Relaxed structures from a DFT study of the gas-phase oxidative addition IrCp + SiH2Cl2 → IrH(SiHCl2)Cp

They can include metastable forms and fragments. Learned potentials proposed many of the starting structures.

A free molecule (5 C, 2 Cl, 7 H, 1 Ir and 1 Si atoms, singlet), relaxed in ωB97X-D3(BJ):
16
pbc="F F F"
Ir 0.305 0.207 0.52
C -1.369 0.197 -1.003
H -1.676 1.049 -1.607
C -0.361 -0.748 -1.328
H 0.249 -0.753 -2.231
C -0.262 -1.695 -0.237
H 0.376 -2.576 -0.212
C -1.3 -1.367 0.72
H -1.512 -1.901 1.644
C -1.93 -0.187 0.272
H -2.709 0.357 0.806
Cl 0.741 2.523 1.351
Si 2.177 1.361 0.181
H 3.447 1.402 0.932
Cl 2.605 2.367 -1.56
H 1.22 -0.235 1.752

The reactants' complex (5 C, 2 Cl, 7 H, 1 Ir and 1 Si atoms, triplet), relaxed in ωB97X-D3(BJ):
16
pbc="F F F"
Ir 0.276 -0.033 -0.253
C -1.21 -0.561 1.225
H -2.039 -1.24 1.031
C 0.054 -0.913 1.803
H 0.374 -1.912 2.094
C 0.826 0.288 1.911
H 1.849 0.352 2.283
C 0.033 1.394 1.466
H 0.335 2.44 1.458
C -1.223 0.868 1.016
H -2.064 1.449 0.639
Cl 2.178 -0.238 -1.684
Si 0.316 -0.403 -2.779
H -0.416 0.871 -2.962
H -0.424 -1.67 -2.579
Cl 1.137 -0.692 -4.672
